Relaxed structures: Fdd2 Sr3P4(010) on I4/mmm Ba2ZrO4(001)

3 cells of Sr3P4(010) on 7 of Ba2ZrO4(001), with [001] along [1-10]; the film is strained by +1.3% and −3.3% in the plane and +0.8% along its normal. The learned potential PET-MAD placed the film on the substrate, for up to three pairs of terminations. DFT then relaxed up to 6 Å on each side of the interface, with the rest of the substrate held and the rest of the film rigid, and the same atoms of each slab alone.

The interface (42 Ba, 84 O, 72 P, 54 Sr and 21 Zr atoms), relaxed in r2SCAN+rVV10:
273
Lattice="4.1816 4.1816 0 -16.7265 12.5449 0 0 0 60.48" pbc="T T F"
O -4.193 4.186 7.867
O -0.012 4.186 7.867
O 4.17 4.186 7.867
O -8.375 8.367 7.867
O -4.193 8.367 7.867
O -12.556 12.549 7.867
O -8.375 12.549 7.867
Ba -2.087 2.093 7.985
Ba 2.094 2.093 7.985
Ba -6.269 6.275 7.985
Ba -2.087 6.275 7.985
Ba -10.451 10.457 7.985
Ba -6.269 10.457 7.985
Ba -10.451 14.638 7.985
Zr -0.003 0.002 9.931
O -0.007 2.093 9.937
Zr -4.185 4.184 9.931
O -2.096 4.179 9.935
Zr -0.003 4.184 9.931
O 2.086 4.179 9.935
O -4.188 6.275 9.937
O -0.007 6.275 9.937
O -10.459 8.36 9.935
Zr -8.366 8.366 9.931
O -6.277 8.36 9.935
Zr -4.185 8.366 9.931
O -2.096 8.36 9.935
O -12.552 10.457 9.937
O -8.37 10.457 9.937
O -4.188 10.457 9.937
O -14.64 12.542 9.935
Zr -12.548 12.547 9.931
O -10.459 12.542 9.935
Zr -8.366 12.547 9.931
O -12.552 14.638 9.937
Ba -2.094 2.091 11.94
Ba 2.088 2.091 11.94
Ba -6.276 6.273 11.94
Ba -2.094 6.273 11.94
Ba -10.457 10.454 11.94
Ba -6.276 10.455 11.94
Ba -10.457 14.636 11.94
O -0.006 0.008 12.081
O -4.187 4.19 12.081
O -0.006 4.19 12.081
O -8.369 8.371 12.081
O -4.187 8.371 12.081
O -12.55 12.553 12.081
O -8.369 12.553 12.081
O -2.091 2.091 14.544
O 2.091 2.091 14.544
O -6.272 6.272 14.544
O -2.091 6.272 14.544
O -10.454 10.454 14.544
O -6.272 10.454 14.544
O -10.454 14.636 14.544
Ba 0 0 14.681
Ba -4.182 4.182 14.681
Ba 0 4.182 14.681
Ba -8.363 8.363 14.681
Ba -4.182 8.363 14.681
Ba -12.545 12.545 14.681
Ba -8.363 12.545 14.681
Zr -2.091 2.091 16.663
O 0 2.091 16.663
Zr 2.091 2.091 16.663
O -2.091 4.182 16.663
O 2.091 4.182 16.663
O -8.363 6.272 16.663
Zr -6.272 6.272 16.663
O -4.182 6.272 16.663
Zr -2.091 6.272 16.663
O 0 6.272 16.663
O -10.454 8.363 16.663
O -6.272 8.363 16.663
O -2.091 8.363 16.663
O -12.545 10.454 16.663
Zr -10.454 10.454 16.663
O -8.363 10.454 16.663
Zr -6.272 10.454 16.663
O -14.636 12.545 16.663
O -10.454 12.545 16.663
O -12.545 14.636 16.663
Zr -10.454 14.636 16.663
Ba 0 0 18.645
Ba -4.182 4.182 18.645
Ba 0 4.182 18.645
Ba -8.363 8.363 18.645
Ba -4.182 8.363 18.645
Ba -12.545 12.545 18.645
Ba -8.363 12.545 18.645
O -2.091 2.091 18.782
O 2.091 2.091 18.782
O -6.272 6.272 18.782
O -2.091 6.272 18.782
O -10.454 10.454 18.782
O -6.272 10.454 18.782
O -10.454 14.636 18.782
O -8.475 8.395 21.221
O -16.628 12.604 21.192
O -12.54 12.559 21.205
Ba 2.074 2.073 21.346
O -0.08 4.133 21.264
O -8.361 12.499 21.269
Ba -2.092 2.187 21.39
O -4.216 4.239 21.371
Ba -6.254 6.171 21.441
O -4.05 8.251 21.37
Ba -10.415 10.467 21.356
Ba -6.291 10.456 21.407
Ba -10.461 14.645 21.363
Ba -2.099 6.278 21.477
O 2.108 4.243 23.137
O -6.308 8.352 23.204
O -12.478 10.483 23.201
O -12.555 14.618 23.229
Zr 4.161 4.168 23.306
O 0.004 6.273 23.334
Zr -12.547 12.536 23.326
Zr 0.073 4.23 23.361
O -10.469 8.335 23.397
Zr -8.389 8.337 23.353
O -4.192 10.403 23.392
O -14.643 12.504 23.39
O -10.438 12.6 23.408
Zr -8.357 12.624 23.369
O 0.059 2.103 23.458
O -2.03 4.199 23.468
Zr -4.249 8.282 23.48
O -8.375 10.491 23.454
Zr -4.149 4.178 23.566
O -4.301 6.233 23.589
O -2.13 8.28 23.725
Ba -10.395 10.545 25.211
Ba -14.562 14.512 25.243
Ba -1.857 2.176 25.331
O -12.795 16.458 25.321
Ba -6.599 6.253 25.378
O -8.26 8.329 25.371
Ba -6.462 10.418 25.401
O -12.565 12.547 25.41
Ba -10.65 14.692 25.401
O 0.354 4.314 25.54
O -8.292 12.967 25.516
O -3.889 3.853 25.554
O -4.709 8.386 25.608
Ba -1.744 6.248 25.674
Sr 1.53 4.207 27.823
Sr -4.891 7.585 27.923
Sr -12.209 9.576 27.88
P 0.369 1.489 28.091
P -2.131 8.645 28.13
P -9.197 11.048 28.131
P -10.729 14.789 29.169
P -0.901 5.167 29.289
P -7.759 7.833 29.287
P -12.35 16.358 29.286
P -2.412 6.799 29.356
P -9.443 9.299 29.425
Sr -3.79 3.919 29.49
Sr -13.709 13.526 29.471
Sr -6.676 10.777 29.738
P -13.138 10.783 30.588
P 0.881 5.302 30.652
Sr -0.392 2.426 30.833
P -6.042 8.09 30.763
Sr -10.196 12.121 30.801
Sr -3.061 9.446 30.863
Sr -1.694 5.936 32.292
Sr -8.658 8.695 32.337
Sr -11.488 15.651 32.254
P -14.475 14.366 32.413
P -4.676 4.617 32.457
P -7.513 11.619 32.454
P 0.474 1.609 33.743
P -2.314 8.579 33.743
P -9.284 11.366 33.743
P -1.12 3.196 33.782
Sr 1.747 4.488 33.758
Sr -5.222 7.276 33.758
Sr -12.192 10.064 33.758
P -3.907 10.165 33.782
P -10.877 12.953 33.782
P -0.905 4.975 35.103
P -7.875 7.763 35.103
P -10.662 14.732 35.103
Sr -3.779 3.767 35.202
Sr -6.567 10.736 35.202
Sr -13.536 13.524 35.202
Sr -0.293 2.369 36.691
Sr -3.081 9.338 36.691
Sr -10.05 12.126 36.691
P 2.571 3.577 36.793
P -4.398 6.365 36.793
P -11.368 9.153 36.793
P -4.603 4.58 38.113
Sr -1.744 5.88 38.135
Sr -8.713 8.667 38.135
P -7.39 11.55 38.113
P -14.36 14.338 38.113
Sr -11.501 15.637 38.135
P -3.008 2.994 38.151
P -5.795 9.964 38.151
P -12.765 12.752 38.151
P -1.233 3.233 39.474
P -4.021 10.202 39.474
P -10.99 12.99 39.474
Sr 1.741 4.529 39.575
Sr -5.228 7.317 39.575
Sr -12.198 10.104 39.575
Sr -3.833 3.836 41.064
Sr -6.62 10.805 41.064
Sr -13.59 13.593 41.064
P -2.631 6.719 41.163
P -9.6 9.506 41.163
P -12.388 16.476 41.163
Sr -0.344 2.397 42.502
P 2.564 3.7 42.486
P 0.971 5.287 42.526
P -4.405 6.488 42.486
P -5.998 8.074 42.526
P -11.374 9.275 42.486
Sr -3.131 9.367 42.502
P -12.967 10.862 42.526
Sr -10.101 12.154 42.502
P -2.996 2.884 43.847
P -5.784 9.854 43.847
P -12.753 12.641 43.847
Sr -1.688 5.858 43.946
Sr -8.657 8.645 43.946
Sr -11.445 15.615 43.946
Sr 1.798 4.46 45.435
Sr -5.172 7.247 45.435
Sr -12.141 10.035 45.435
P 0.48 1.486 45.537
P -2.307 8.456 45.537
P -9.277 11.243 45.537
Sr -3.835 3.789 46.879
P -0.917 5.085 46.895
P -2.512 6.671 46.856
P -7.886 7.873 46.895
P -9.481 9.459 46.856
Sr -6.623 10.758 46.879
Sr -13.592 13.546 46.879
P -10.674 14.842 46.895
P -12.269 16.428 46.856
P 0.867 5.316 48.204
P -6.103 8.103 48.204
P -13.072 10.891 48.204
Sr -0.335 2.427 48.336
Sr -3.123 9.396 48.336
Sr -10.092 12.184 48.336
Sr -1.783 5.912 49.81
Sr -8.753 8.7 49.81
Sr -11.541 15.669 49.81
P -4.704 4.588 49.935
P -7.492 11.557 49.935
P -14.461 14.345 49.935
Sr 1.681 4.542 51.061
Sr -5.289 7.33 51.061
Sr -12.258 10.118 51.061
P -1.069 3.196 51.272
P -3.856 10.166 51.272
P -10.826 12.953 51.272
P 0.51 1.608 51.353
P -2.277 8.578 51.353
P -9.247 11.365 51.353
Sr -3.754 3.588 52.617
P -0.94 4.961 52.609
P -7.909 7.748 52.609
Sr -6.542 10.557 52.617
Sr -13.511 13.345 52.617
P -10.697 14.718 52.609

The strained slab of Fdd2 Sr3P4(010) alone (72 P and 54 Sr atoms), relaxed in r2SCAN+rVV10:
126
Lattice="4.1816 4.1816 0 -16.7265 12.5449 0 0 0 38.4" pbc="T T F"
P 0.45 1.465 6.925
Sr 1.798 4.273 6.886
Sr -5.172 7.061 6.886
P -2.338 8.434 6.925
Sr -12.141 9.849 6.886
P -9.308 11.222 6.925
P -0.922 5.068 8.174
P -7.891 7.856 8.174
P -10.679 14.825 8.174
P -2.491 6.667 8.265
P -9.46 9.455 8.265
P -12.248 16.424 8.265
Sr -3.906 3.82 8.441
Sr -6.694 10.79 8.441
Sr -13.663 13.577 8.441
P 0.86 5.267 9.57
P -6.109 8.055 9.57
P -13.079 10.842 9.57
Sr -0.382 2.408 9.711
Sr -3.17 9.377 9.711
Sr -10.139 12.165 9.711
Sr -1.72 5.902 11.186
Sr -8.69 8.69 11.186
Sr -11.477 15.659 11.186
P -4.713 4.617 11.321
P -7.501 11.586 11.32
P -14.471 14.374 11.321
P 0.466 1.598 12.624
Sr 1.74 4.476 12.64
Sr -5.229 7.264 12.64
P -2.321 8.567 12.624
Sr -12.199 10.052 12.64
P -9.291 11.355 12.624
P -1.127 3.184 12.664
P -3.914 10.153 12.664
P -10.884 12.941 12.664
P -0.913 4.963 13.985
P -7.882 7.751 13.985
P -10.67 14.721 13.985
Sr -3.786 3.755 14.084
Sr -6.574 10.725 14.084
Sr -13.543 13.512 14.084
Sr -0.3 2.357 15.573
Sr -3.088 9.326 15.573
Sr -10.057 12.114 15.573
P 2.564 3.566 15.675
P -4.406 6.353 15.675
P -11.375 9.141 15.675
P -3.015 2.983 17.032
P -4.61 4.569 16.994
Sr -1.751 5.868 17.017
Sr -8.721 8.656 17.017
P -5.803 9.952 17.032
P -7.397 11.538 16.994
P -12.772 12.74 17.032
P -14.367 14.326 16.994
Sr -11.508 15.625 17.017
P -1.24 3.221 18.356
P -4.028 10.191 18.356
P -10.997 12.978 18.356
Sr 1.734 4.517 18.456
Sr -5.236 7.305 18.456
Sr -12.205 10.093 18.456
Sr -3.84 3.824 19.945
Sr -6.628 10.793 19.945
Sr -13.597 13.581 19.945
P -2.638 6.707 20.044
P -9.607 9.495 20.044
P -12.395 16.464 20.044
Sr -0.351 2.386 21.383
P 2.557 3.688 21.368
P 0.964 5.275 21.407
P -4.412 6.476 21.368
P -6.005 8.063 21.407
P -11.382 9.264 21.368
Sr -3.139 9.355 21.383
P -12.975 10.851 21.407
Sr -10.108 12.143 21.383
P -3.003 2.873 22.728
P -5.791 9.842 22.728
P -12.76 12.63 22.728
Sr -1.695 5.846 22.827
Sr -8.665 8.634 22.827
Sr -11.452 15.603 22.827
Sr 1.79 4.448 24.317
Sr -5.179 7.236 24.317
Sr -12.148 10.023 24.317
P 0.473 1.475 24.419
P -2.315 8.444 24.419
P -9.284 11.232 24.419
P -2.519 6.66 25.738
P -9.488 9.447 25.738
P -12.276 16.417 25.738
Sr -3.842 3.777 25.761
P -0.924 5.074 25.776
P -7.893 7.861 25.776
Sr -6.63 10.747 25.761
Sr -13.599 13.534 25.761
P -10.681 14.831 25.776
P 0.859 5.304 27.086
P -6.11 8.092 27.086
P -13.079 10.879 27.086
Sr -0.342 2.415 27.217
Sr -3.13 9.385 27.217
Sr -10.1 12.172 27.217
Sr -1.791 5.9 28.691
Sr -8.76 8.688 28.691
Sr -11.548 15.657 28.691
P -4.711 4.576 28.816
P -7.499 11.545 28.816
P -14.468 14.333 28.816
Sr 1.673 4.531 29.942
Sr -5.296 7.319 29.942
Sr -12.265 10.106 29.942
P 0.503 1.597 30.235
P -1.076 3.185 30.154
P -2.285 8.566 30.235
P -3.864 10.154 30.154
P -9.254 11.354 30.235
P -10.833 12.942 30.154
Sr -3.761 3.576 31.499
P -0.947 4.949 31.49
P -7.916 7.737 31.49
Sr -6.549 10.545 31.499
Sr -13.518 13.333 31.499
P -10.704 14.706 31.49
